Relaxed point defects in Ca2AgCd3As4 (Pm)

Each is one defect in a periodic cell, named by the atoms that it adds and removes. Nearby atoms may have rearranged, and its site needn't be the most stable one. Unless it was free, the lattice is the bulk crystal's, which may come from another functional.

One Ca vacancy (Ag6As24Ca11Cd18), relaxed in r2SCAN:
59
Lattice="-7.5975 0 7.1667 -0.0114 0 14.3478 -0.0228 13.0585 28.6955" pbc="T T T"
As -5.208 0.007 8.675
As -1.224 2.179 8.924
Cd -2.65 0.048 9.778
Cd -1.228 2.17 11.794
As -2.594 0.014 12.537
As -6.311 2.186 12.598
As -2.555 4.348 12.654
Ca -7.602 0.005 14.337
Ca -3.791 2.178 14.326
Ca -0.013 4.362 14.399
As -5.105 4.313 16.049
As -1.275 2.196 16.058
As -1.277 6.508 16.141
Cd -2.587 4.311 17.018
Cd -6.249 2.125 17.106
Ag -4.947 4.54 18.807
Cd -1.269 2.187 18.866
Cd -1.249 6.54 18.956
As -6.305 2.126 19.895
As -2.536 4.361 19.863
Ca -3.754 2.19 21.471
Ca -3.856 6.535 21.479
As -5.084 4.348 23.193
As -1.306 6.518 23.239
Cd -6.334 2.175 24.186
Cd -2.612 4.327 24.196
Cd -6.25 6.555 24.234
Cd -2.652 8.68 24.165
Cd -1.358 10.929 26.034
Ag -5.079 4.365 26.062
Cd -1.267 6.503 26.067
Ag -5.043 8.705 26.103
As -6.299 6.541 26.99
As -2.495 8.721 26.981
Ca -7.597 4.342 28.681
Ca -3.827 6.518 28.691
Ca -7.607 8.695 28.676
Ca -3.783 10.869 28.655
Ca -0.078 8.589 28.793
As -5.126 8.711 30.398
As -1.255 10.856 30.361
Cd -2.497 13.043 31.243
Cd -2.572 8.745 31.328
Cd -6.37 6.489 31.355
Cd -6.304 10.857 31.421
Ag -4.904 8.369 33.069
Ag -4.992 12.821 33.1
Cd -1.256 10.867 33.199
As -2.517 13.043 34.135
As -6.373 6.516 34.199
As -2.57 8.727 34.2
As -6.523 12.92 35.223
Ca -3.739 10.904 35.831
As -5.113 8.746 37.461
As -1.256 10.88 37.634
Cd -6.326 10.894 38.554
Ag -5.137 13.046 40.671
As -6.336 10.854 41.307
As -5.086 13.01 44.763
